Relaxed point defects in SbMg2TmN4 (P2/c)

Each is one defect in a periodic cell, named by the atoms that it adds and removes. Nearby atoms may have rearranged, and its site needn't be the most stable one. Unless it was free, the lattice is the bulk crystal's, which may come from another functional.

Zn in place of one Tm atom (Mg24N48Sb12Tm11Zn, charge +1), loosely relaxed in r2SCAN+rVV10:
96
Lattice="-9.1288 0 -5.17 7.645 6.2915 -5.1839 7.645 -6.2915 -5.1839" pbc="T T T"
Sb 5.747 0.851 -14.384
N 3.973 0.763 -12.992
N 3.723 -2.263 -12.861
N 6.471 -0.581 -12.928
Sb 4.621 -0.771 -11.661
Mg 7.633 0.716 -11.706
Tm 1.794 3.927 -11.663
Sb 10.241 -0.838 -11.647
Mg 1.734 0.765 -11.594
Mg 4.434 2.366 -11.553
Tm 1.78 -2.428 -11.536
N -0.2 -5.696 -10.434
N 5.477 -2.262 -10.391
N 2.804 -0.708 -10.373
N 8.44 -0.732 -10.363
N 5.355 0.734 -10.357
N 8.318 2.268 -10.411
N -0.123 3.953 -10.408
N 2.749 -4.032 -10.274
N -0.216 0.633 -10.323
N 10.974 0.678 -10.302
N 2.695 2.278 -10.323
N -0.211 -2.677 -9.954
Tm 6.39 -3.934 -9.056
Mg -2.141 -2.238 -9.087
Mg 6.345 -0.774 -9.076
Mg 12.074 -0.795 -9.094
Sb 9.191 0.802 -9.084
Tm 6.374 2.38 -9.13
Mg -1.972 3.95 -9.089
Mg 0.81 5.529 -9.081
Zn 1.186 -3.908 -8.953
Mg 9.191 -2.36 -9.028
Mg 3.594 -2.347 -9.045
Mg 0.768 -0.848 -8.994
Sb -2.021 0.838 -9.037
Sb 3.565 0.804 -9.043
Tm 0.79 2.374 -9.04
Mg 3.559 3.93 -9.049
N -0.751 -3.623 -8.516
N 1.838 -5.604 -7.791
N 4.454 -4.016 -7.801
N -3.787 0.708 -7.789
N 1.803 0.71 -7.776
N 7.372 0.738 -7.845
N -1.154 2.325 -7.796
N 4.437 2.3 -7.821
N 10.022 2.263 -7.822
N 7.301 3.985 -7.778
N -3.87 -2.299 -7.732
N 7.315 -2.282 -7.704
N 1.796 -2.245 -7.709
N -1.248 -0.659 -7.745
N 4.382 -0.677 -7.744
N 9.886 -0.74 -7.653
N 1.707 3.996 -7.727
N 4.364 5.573 -7.747
Tm -0.17 -2.362 -6.595
Sb 8.035 -0.699 -6.554
Mg 5.377 -5.512 -6.504
Mg 2.585 -3.928 -6.493
Tm 5.321 -2.385 -6.491
Sb -3.029 -0.799 -6.476
Sb 2.579 -0.802 -6.457
Mg -0.235 0.805 -6.465
Mg 5.298 0.824 -6.46
Mg -3.028 2.375 -6.455
Mg 2.556 2.361 -6.459
Mg 8.143 2.369 -6.506
Tm -0.228 3.925 -6.46
Tm 5.364 3.905 -6.498
Mg 8.164 -3.978 -6.422
Mg -5.921 0.798 -6.37
N -2.153 -2.315 -5.292
N 6.232 -4.013 -5.208
N 3.43 -2.287 -5.192
N -4.811 -0.728 -5.201
N 0.768 -0.712 -5.224
N 6.346 -0.675 -5.234
N 3.433 4 -5.196
N 6.355 5.57 -5.211
N -2.26 0.702 -5.149
N 3.329 0.721 -5.141
N 0.686 2.296 -5.135
N 6.271 2.292 -5.144
Tm 4.349 -3.94 -3.886
Mg 1.541 -2.364 -3.926
Mg -1.218 -0.81 -3.938
Sb -4.039 0.786 -3.868
Sb 1.528 0.809 -3.874
Mg 4.267 -0.784 -3.845
Tm 4.317 2.386 -3.843
N 2.312 -0.721 -2.6
N -0.264 0.684 -2.644
N 2.378 2.296 -2.581
Sb 0.509 -0.849 -1.337

Zn in place of one Tm atom (Mg24N48Sb12Tm11Zn, atomic moments summing to 0.7 μB), loosely relaxed in r2SCAN+rVV10:
96
Lattice="-9.1288 0 -5.17 7.645 6.2915 -5.1839 7.645 -6.2915 -5.1839" pbc="T T T"
Sb 5.698 0.802 -14.278
N 3.902 0.714 -12.982
N 3.752 -2.297 -12.887
N 6.422 -0.706 -12.93
Sb 4.623 -0.808 -11.658
Mg 7.514 0.8 -11.749
Tm 1.824 3.928 -11.667
Tm 1.78 -2.388 -11.586
Sb 10.224 -0.824 -11.645
Mg 1.806 0.793 -11.644
Mg 4.583 2.36 -11.631
N -0.139 -2.258 -10.378
N 5.46 -2.295 -10.397
N 2.827 -0.701 -10.381
N 8.426 -0.711 -10.39
N 8.344 2.282 -10.359
N -0.115 4 -10.401
N -0.201 -5.599 -10.339
N -0.203 0.721 -10.34
N 5.377 0.71 -10.344
N 10.988 0.697 -10.333
N 2.737 2.29 -10.331
N 2.615 -4.008 -10.214
Zn 0.798 -3.877 -9.06
Tm 6.381 -3.923 -9.057
Mg -1.943 -2.368 -9.099
Mg 9.18 -2.36 -9.051
Mg 0.799 -0.817 -9.065
Mg 6.388 -0.79 -9.077
Sb -1.991 0.809 -9.068
Sb 3.595 0.813 -9.063
Sb 9.193 0.812 -9.08
Tm 0.804 2.375 -9.063
Tm 6.4 2.367 -9.094
Mg -1.985 3.934 -9.069
Mg 3.59 3.935 -9.064
Mg 0.803 5.527 -9.069
Mg 3.542 -2.365 -9.032
Mg 11.974 -0.802 -9.047
N -1.019 -4.012 -7.91
N 1.811 -5.613 -7.792
N 4.44 -4.003 -7.798
N 9.95 -0.695 -7.751
N -3.771 0.706 -7.785
N 1.81 0.707 -7.791
N 7.402 0.705 -7.811
N -1.132 2.291 -7.805
N 4.455 2.294 -7.811
N 10.047 2.291 -7.82
N 7.303 3.995 -7.755
N -3.861 -2.296 -7.734
N 1.734 -2.269 -7.748
N 7.298 -2.282 -7.748
N -1.229 -0.695 -7.747
N 4.363 -0.686 -7.742
N 1.715 3.994 -7.729
N 4.357 5.583 -7.743
Tm -0.189 -2.401 -6.556
Mg 5.36 -5.5 -6.477
Mg 2.555 -3.931 -6.517
Tm 5.363 -2.363 -6.483
Sb -3.02 -0.806 -6.474
Sb 2.575 -0.8 -6.467
Sb 8.156 -0.8 -6.493
Mg -0.211 0.792 -6.484
Mg 5.362 0.806 -6.48
Mg -2.972 2.364 -6.503
Mg 2.572 2.358 -6.469
Mg 8.162 2.359 -6.494
Tm -0.224 3.927 -6.471
Tm 5.362 3.915 -6.482
Mg 8.168 -3.928 -6.438
Mg -5.921 0.804 -6.377
N 6.29 -4.01 -5.163
N -2.157 -2.292 -5.237
N 3.429 -2.28 -5.211
N -4.825 -0.708 -5.2
N 0.774 -0.707 -5.212
N 6.36 -0.694 -5.219
N -2.301 0.729 -5.151
N 3.424 3.996 -5.202
N 6.372 5.576 -5.217
N 3.331 0.714 -5.146
N 0.682 2.284 -5.141
N 6.275 2.291 -5.147
Tm 4.353 -3.926 -3.896
Mg 1.545 -2.36 -3.909
Mg -1.253 -0.802 -3.91
Mg 4.348 -0.789 -3.885
Sb 1.536 0.811 -3.88
Tm 4.331 2.369 -3.858
Sb -4.095 0.802 -3.846
N 2.3 -0.701 -2.571
N -0.257 0.693 -2.628
N 2.387 2.286 -2.601
Sb 0.506 -0.822 -1.317

Zn in place of one Tm atom (Mg52N104Sb26Tm25Zn, charge -1), loosely relaxed in r2SCAN+rVV10:
208
Lattice="5.5913 12.5831 -0.0046 -7.0751 6.2915 -10.3492 -13.2363 0 5.1885" pbc="T T T"
Sb -7.532 7.109 -9.081
Zn -4.793 8.722 -9.053
Mg -7.53 10.209 -9.09
Mg -4.793 11.76 -9.056
Tm -4.792 14.951 -9.054
Mg -1.99 16.517 -9.063
Mg -4.767 18.084 -9.065
N -6.646 8.573 -7.877
N -9.343 7.007 -7.791
N -12.316 8.578 -7.792
N -9.373 13.282 -7.789
N -3.783 13.3 -7.788
N -6.734 14.873 -7.791
N -1.14 14.872 -7.797
N -6.809 5.586 -7.738
N -9.46 10.286 -7.727
N -3.848 10.321 -7.731
N -6.821 11.881 -7.74
N -3.873 16.595 -7.731
N -6.828 18.177 -7.726
Mg -5.72 7.1 -6.564
Tm -5.778 10.166 -6.555
Sb -8.601 5.493 -6.474
Mg -11.413 7.089 -6.462
Mg -14.207 8.646 -6.458
Mg -8.617 8.647 -6.466
Mg -3.039 8.652 -6.513
Tm -11.411 10.211 -6.463
Sb -8.6 11.762 -6.476
Sb -3.022 11.782 -6.464
Mg -11.413 13.37 -6.462
Mg -5.814 13.373 -6.47
Mg -0.227 13.382 -6.469
Mg -8.615 14.94 -6.466
Mg -3.022 14.948 -6.469
Tm -11.416 16.503 -6.462
Tm -5.819 16.516 -6.468
Tm -0.223 16.508 -6.472
Sb -8.63 18.073 -6.455
Sb -14.222 11.759 -6.449
N -7.757 4.009 -5.204
N -16.012 5.583 -5.187
N -10.404 5.594 -5.2
N -4.81 5.586 -5.199
N -4.894 8.574 -5.158
N -13.362 10.283 -5.199
N -7.745 10.285 -5.23
N -2.165 10.303 -5.198
N -16.001 11.878 -5.183
N -10.396 11.873 -5.201
N -4.813 11.881 -5.202
N -13.354 16.571 -5.203
N -7.767 16.59 -5.201
N -19.042 6.973 -5.149
N -13.48 7.003 -5.133
N -7.865 6.997 -5.143
N -2.257 6.985 -5.138
N -10.506 8.576 -5.133
N -13.449 13.275 -5.137
N -7.849 13.279 -5.146
N -2.261 13.291 -5.141
N -16.089 14.865 -5.132
N -10.494 14.862 -5.138
N -4.904 14.874 -5.14
N 0.687 14.867 -5.142
N -16.175 8.572 -5.046
Mg -9.641 3.939 -3.877
Mg -4.047 3.93 -3.879
Mg -18.028 5.529 -3.868
Mg -12.463 5.499 -3.864
Mg -6.836 5.501 -3.89
Sb -9.647 7.099 -3.876
Sb -4.048 7.1 -3.886
Tm -12.46 8.655 -3.875
Tm -6.84 8.659 -3.909
Tm -1.265 8.662 -3.887
Mg -9.646 10.218 -3.879
Mg -4.05 10.227 -3.893
Mg -12.453 11.779 -3.868
Mg -6.819 11.773 -3.909
Mg -1.253 11.789 -3.879
Sb -15.235 13.39 -3.864
Sb -9.639 13.383 -3.879
Sb -4.051 13.394 -3.878
Sb 1.545 13.392 -3.884
Tm -12.438 14.952 -3.873
Tm -6.846 14.951 -3.878
Tm -1.255 14.957 -3.878
Mg -9.647 16.515 -3.871
Sb -15.29 7.109 -3.842
Mg -15.291 10.209 -3.833
N -3.192 2.285 -2.619
N -3.291 5.589 -2.559
N -17.016 6.976 -2.587
N -11.436 6.991 -2.607
N -5.839 6.993 -2.617
N -0.25 6.998 -2.618
N -14.386 8.578 -2.594
N -8.786 8.576 -2.622
N -3.199 8.58 -2.618
N -5.93 10.291 -2.559
N -0.342 10.297 -2.553
N -8.882 11.872 -2.556
N -3.289 11.885 -2.553
N 2.302 11.878 -2.562
N -11.428 13.278 -2.611
N -5.84 13.283 -2.614
N -0.245 13.287 -2.615
N -8.784 14.863 -2.615
N -3.196 14.872 -2.616
N -11.524 4.002 -2.545
N -5.934 4.004 -2.549
N -14.469 5.584 -2.548
N -8.884 5.587 -2.549
N -11.531 10.289 -2.546
N -14.461 11.89 -2.542
N -11.521 16.572 -2.545
Mg -5.074 2.358 -1.287
Tm -13.465 3.918 -1.282
Tm -7.875 3.919 -1.278
Tm -2.273 3.926 -1.293
Sb -16.254 5.467 -1.275
Sb -10.67 5.479 -1.284
Sb -5.074 5.479 -1.292
Sb 0.51 5.488 -1.299
Mg -13.476 7.086 -1.278
Mg -7.873 7.085 -1.293
Mg -2.285 7.09 -1.293
Mg -10.676 8.646 -1.287
Mg -5.079 8.646 -1.295
Mg 0.51 8.653 -1.294
Tm -13.473 10.218 -1.28
Tm -7.871 10.203 -1.302
Tm -2.284 10.216 -1.292
Sb -10.67 11.767 -1.29
Sb -5.08 11.771 -1.292
Sb 0.514 11.774 -1.292
Mg -7.871 13.372 -1.291
Mg -2.288 13.384 -1.281
Mg 3.319 13.376 -1.301
Mg -10.666 14.932 -1.286
Mg -5.077 14.937 -1.283
N -6.961 2.288 0.047
N -1.36 2.285 0.02
N -15.403 3.994 -0.017
N -9.818 3.998 -0.017
N -4.218 4.001 -0.03
N 1.336 4.031 -0.032
N -12.458 5.587 -0.018
N -6.864 5.585 -0.024
N -1.287 5.6 -0.03
N -9.911 6.989 0.037
N -4.317 6.991 0.033
N 1.271 7.008 0.027
N -12.554 8.578 0.045
N -6.96 8.572 0.036
N -1.372 8.585 0.035
N -9.814 10.29 -0.029
N -4.226 10.294 -0.029
N 1.369 10.299 -0.032
N -12.454 11.882 -0.015
N -6.866 11.873 -0.027
N -1.274 11.883 -0.026
N 4.314 11.877 -0.032
N -9.906 13.278 0.033
N -4.318 13.282 0.037
N 1.279 13.286 0.029
N -6.956 14.866 0.038
Sb -6.101 0.809 1.304
Tm -14.482 2.363 1.313
Tm -8.908 2.367 1.334
Tm -3.288 2.365 1.3
Mg -11.697 3.932 1.32
Mg -6.1 3.929 1.301
Mg -14.491 5.492 1.308
Mg -8.929 5.48 1.333
Mg -3.292 5.489 1.29
Sb -11.699 7.1 1.307
Sb -6.107 7.091 1.301
Sb -0.512 7.103 1.291
Tm -8.902 8.652 1.298
Tm -3.31 8.66 1.3
Mg -11.698 10.224 1.304
Mg -6.106 10.218 1.297
Mg -0.514 10.231 1.299
Mg -8.899 11.778 1.294
Mg -3.319 11.791 1.312
Sb -6.107 13.388 1.305
N -7.882 0.705 2.569
N -10.854 2.279 2.583
N -13.582 4.006 2.625
N -10.935 5.586 2.629
N -5.351 5.581 2.623
N -7.898 6.983 2.568
N -10.842 8.58 2.565
N -5.253 8.569 2.559
N -7.989 10.283 2.622
N -2.399 10.297 2.626
N -5.345 11.873 2.618
N -7.898 13.272 2.556
N -8.004 3.992 2.654
Mg -12.708 2.358 3.94
Mg -9.936 7.076 3.896
Mg -7.134 8.637 3.891
Tm -9.926 10.209 3.893
Sb -7.138 11.757 3.882
Mg -10.03 0.807 3.992
Tm -9.97 3.872 3.981
